Relaxed surfaces of CrNaV4O12 (C2/c)

Miller indices refer to the conventional cell with roughly a = 13.6 Å, b = 7.0 Å, c = 9.3 Å, beta = 112.7°. A slab's termination, or an adsorbate's site, needn't be the most stable one. Unless it was free, the lattice is the bulk crystal's, which may come from another functional.

A (20-1) slab with O2H added as an adsorbate (4 Cr, 1 H, 4 Na, 50 O and 16 V atoms, net moment 11 μB), relaxed in r2SCAN+U with the first 21 atoms held:
75
Lattice="7.0269 0 0 3.5134 8.9671 0 0 0 26.9313" pbc="T T F"
O 4.347 3.861 6.438
O 6.271 5.637 6.418
O 2.531 5.59 6.474
O 7.946 3.466 6.701
O 9.308 8.224 7.003
V 5.965 3.633 7.062
O 6.477 8.233 7.13
O 5.807 1.878 7.175
V 2.594 3.615 7.18
Na 0.884 0.781 7.334
O 2.992 1.93 7.341
Cr 4.4 0.631 7.441
V 6.18 6.672 7.694
V 9.614 6.717 7.677
O 4.391 6.687 8.138
O 7.9 6.379 8.369
O 5.92 4.172 8.578
O 2.645 4.215 8.748
O 4.379 0.326 9.288
O 0.946 0.07 9.576
O 9.661 7.114 9.674
O 6.127 6.781 9.835
V 7.954 6.751 10.295
V 4.357 6.868 10.322
O 1.194 2.627 10.379
O 4.084 2.611 10.535
Cr 2.648 3.916 10.667
Na 6.145 3.902 10.775
O 4.072 5.287 10.78
V 4.391 0.987 10.856
V 0.928 1.054 10.907
O 8.228 5.266 11.018
O 6.125 1.05 11.293
O 2.643 0.767 11.539
O 7.939 7.901 11.5
O 4.345 7.686 11.81
O 2.669 3.539 12.61
O 0.846 1.474 12.938
O 6.1 3.297 12.957
O 4.415 1.186 13.142
O 5.817 5.945 13.396
V 2.566 1.179 13.532
O 2.949 5.925 13.644
V 6.146 1.263 13.656
Na 7.908 7.316 13.666
Cr 4.365 7.293 13.757
O 9.964 8.592 13.935
V 2.658 4.34 14.097
V 6.089 4.47 14.139
O 5.821 8.584 14.093
O 7.918 4.438 14.589
O 2.556 2.209 14.832
O 4.384 4.107 14.76
O 6.145 1.888 15.219
O 4.378 6.957 15.686
O 8.103 6.942 15.846
O 6.141 4.856 16.063
O 2.633 4.547 16.305
V 4.43 4.52 16.75
V 7.872 4.587 16.726
O 0.52 0.3 17.026
Na 2.614 1.464 17.007
O 4.72 0.359 17.098
Cr 6.133 1.622 17.169
O 7.581 3.006 17.238
V 4.421 7.598 17.236
V 8.061 7.583 17.327
O 4.723 2.999 17.412
O 6.111 7.765 17.716
O 4.481 5.641 17.969
O 7.769 5.587 18.034
O 9.677 7.393 17.981
O 6.369 1.468 19.023
O 6.108 2.609 19.732
H 6.468 2.377 20.605

A (20-1) slab with O2H added as an adsorbate (4 Cr, 1 H, 4 Na, 50 O and 16 V atoms, net moment 13 μB), relaxed in r2SCAN+U with the first 21 atoms held:
75
Lattice="7.0269 0 0 3.5134 8.9671 0 0 0 26.9313" pbc="T T F"
O 4.347 3.861 6.438
O 6.271 5.637 6.418
O 2.531 5.59 6.474
O 7.946 3.466 6.701
O 9.308 8.224 7.003
V 5.965 3.633 7.062
O 6.477 8.233 7.13
O 5.807 1.878 7.175
V 2.594 3.615 7.18
Na 0.884 0.781 7.334
O 2.992 1.93 7.341
Cr 4.4 0.631 7.441
V 6.18 6.672 7.694
V 9.614 6.717 7.677
O 4.391 6.687 8.138
O 7.9 6.379 8.369
O 5.92 4.172 8.578
O 2.645 4.215 8.748
O 4.379 0.326 9.288
O 0.946 0.07 9.576
O 9.661 7.114 9.674
O 6.128 6.78 9.836
V 7.956 6.752 10.296
V 4.359 6.869 10.325
O 1.195 2.631 10.371
O 4.086 2.612 10.532
Cr 2.65 3.92 10.666
Na 6.148 3.915 10.767
O 4.074 5.286 10.78
V 4.387 0.989 10.858
V 0.93 1.06 10.902
O 8.232 5.266 11.019
O 6.13 1.051 11.306
O 2.642 0.765 11.529
O 7.94 7.899 11.504
O 4.348 7.68 11.815
O 2.674 3.544 12.611
O 0.858 1.484 12.926
O 6.104 3.318 12.935
O 4.409 1.19 13.115
O 5.822 5.947 13.422
V 2.573 1.182 13.53
V 6.151 1.265 13.612
O 2.952 5.927 13.655
Na 7.911 7.313 13.678
Cr 4.368 7.294 13.769
O 9.966 8.603 13.931
V 2.663 4.339 14.101
V 6.096 4.461 14.144
O 5.825 8.588 14.087
O 7.927 4.431 14.601
O 2.568 2.207 14.836
O 4.39 4.108 14.769
O 6.142 1.93 15.16
O 4.381 6.958 15.696
O 8.098 6.953 15.866
O 6.15 4.846 16.083
O 2.649 4.555 16.322
V 4.437 4.547 16.762
V 7.884 4.594 16.752
O 0.555 0.329 17.01
Na 2.629 1.475 17.022
O 4.714 0.361 17.131
Cr 6.167 1.63 17.073
V 4.427 7.63 17.241
O 7.603 3.02 17.284
V 8.071 7.599 17.349
O 4.731 3.02 17.494
O 6.107 7.763 17.728
O 4.493 5.639 17.981
O 9.705 7.402 17.978
O 7.787 5.596 18.055
H 5.06 2.895 18.999
O 6.223 1.478 19.155
O 5.521 2.401 19.776

A (20-1) slab with O2H added as an adsorbate (4 Cr, 1 H, 4 Na, 50 O and 16 V atoms, net moment 11 μB), relaxed in r2SCAN+U with the first 21 atoms held:
75
Lattice="7.0269 0 0 3.5134 8.9671 0 0 0 26.9313" pbc="T T F"
O 4.347 3.861 6.438
O 6.271 5.637 6.418
O 2.531 5.59 6.474
O 7.946 3.466 6.701
O 9.308 8.224 7.003
V 5.965 3.633 7.062
O 6.477 8.233 7.13
O 5.807 1.878 7.175
V 2.594 3.615 7.18
Na 0.884 0.781 7.334
O 2.992 1.93 7.341
Cr 4.4 0.631 7.441
V 6.18 6.672 7.694
V 9.614 6.717 7.677
O 4.391 6.687 8.138
O 7.9 6.379 8.369
O 5.92 4.172 8.578
O 2.645 4.215 8.748
O 4.379 0.326 9.288
O 0.946 0.07 9.576
O 9.661 7.114 9.674
O 6.127 6.78 9.836
V 7.955 6.751 10.296
V 4.358 6.869 10.323
O 1.194 2.63 10.373
O 4.085 2.611 10.532
Cr 2.649 3.919 10.665
Na 6.146 3.913 10.77
O 4.073 5.286 10.779
V 4.388 0.988 10.857
V 0.928 1.059 10.903
O 8.23 5.266 11.018
O 6.127 1.051 11.301
O 2.64 0.766 11.532
O 7.939 7.898 11.503
O 4.347 7.681 11.814
O 2.672 3.543 12.608
O 0.851 1.48 12.929
O 6.096 3.309 12.942
O 4.408 1.188 13.124
O 5.815 5.944 13.416
V 2.569 1.179 13.529
V 6.148 1.263 13.628
O 2.95 5.923 13.654
Na 7.908 7.31 13.677
Cr 4.364 7.293 13.764
O 9.962 8.597 13.931
V 2.657 4.335 14.098
V 6.091 4.461 14.142
O 5.82 8.586 14.091
O 7.92 4.431 14.591
O 2.561 2.21 14.829
O 4.385 4.104 14.769
O 6.145 1.912 15.179
O 4.373 6.964 15.695
O 8.091 6.91 15.86
O 6.138 4.85 16.077
O 2.647 4.556 16.318
V 7.879 4.604 16.741
V 4.432 4.541 16.758
O 0.55 0.325 17.024
Na 2.62 1.471 17.011
O 4.708 0.346 17.074
Cr 6.162 1.618 17.115
O 7.595 3.024 17.245
V 4.421 7.621 17.241
V 8.063 7.591 17.33
O 4.725 3.015 17.495
O 6.106 7.757 17.721
O 4.484 5.639 17.977
O 9.692 7.402 17.971
O 7.774 5.589 18.056
H 5.083 2.886 19.022
O 6.275 1.488 19.058
O 5.575 2.37 19.756

A (20-1) slab (4 Cr, 4 Na, 48 O and 16 V atoms, net moment 12 μB), relaxed in r2SCAN+U with the first 21 atoms held:
72
Lattice="7.0269 0 0 3.5134 8.9671 0 0 0 26.9313" pbc="T T F"
O 4.347 3.861 6.438
O 6.271 5.637 6.418
O 2.531 5.59 6.474
O 7.946 3.466 6.701
O 9.308 8.224 7.003
V 5.965 3.633 7.062
O 6.477 8.233 7.13
O 5.807 1.878 7.175
V 2.594 3.615 7.18
Na 0.884 0.781 7.334
O 2.992 1.93 7.341
Cr 4.4 0.631 7.441
V 6.18 6.672 7.694
V 9.614 6.717 7.677
O 4.391 6.687 8.138
O 7.9 6.379 8.369
O 5.92 4.172 8.578
O 2.645 4.215 8.748
O 4.379 0.326 9.288
O 0.946 0.07 9.576
O 9.661 7.114 9.674
O 6.128 6.777 9.835
V 7.956 6.75 10.296
V 4.358 6.866 10.322
O 1.193 2.632 10.369
O 4.087 2.613 10.531
Cr 2.649 3.919 10.674
Na 6.147 3.917 10.767
O 4.072 5.285 10.782
V 4.381 0.99 10.857
V 0.932 1.061 10.899
O 8.232 5.265 11.021
O 6.128 1.05 11.323
O 2.643 0.761 11.515
O 7.941 7.897 11.502
O 4.348 7.68 11.81
O 2.67 3.535 12.625
O 0.862 1.487 12.919
O 6.105 3.318 12.933
O 4.404 1.199 13.11
O 5.814 5.95 13.414
V 2.573 1.187 13.535
V 6.152 1.259 13.579
O 2.946 5.93 13.652
Na 7.899 7.297 13.668
Cr 4.37 7.296 13.761
O 9.959 8.603 13.903
V 2.661 4.349 14.113
V 6.09 4.466 14.139
O 5.826 8.583 14.063
O 7.918 4.437 14.6
O 4.384 4.101 14.76
O 2.558 2.177 14.859
O 6.153 1.922 15.147
O 4.373 7.002 15.688
O 8.127 7.045 15.857
O 6.145 4.836 16.066
O 2.628 4.526 16.297
V 7.864 4.544 16.741
V 4.43 4.499 16.758
Cr 6.132 1.618 16.995
O 0.513 0.32 17.096
Na 2.623 1.471 17.101
O 4.725 0.371 17.26
O 7.568 2.983 17.306
V 4.424 7.601 17.256
O 4.737 2.992 17.433
V 8.08 7.583 17.373
O 6.1 7.748 17.733
O 4.488 5.626 17.961
O 7.775 5.579 18.016
O 9.699 7.355 17.998
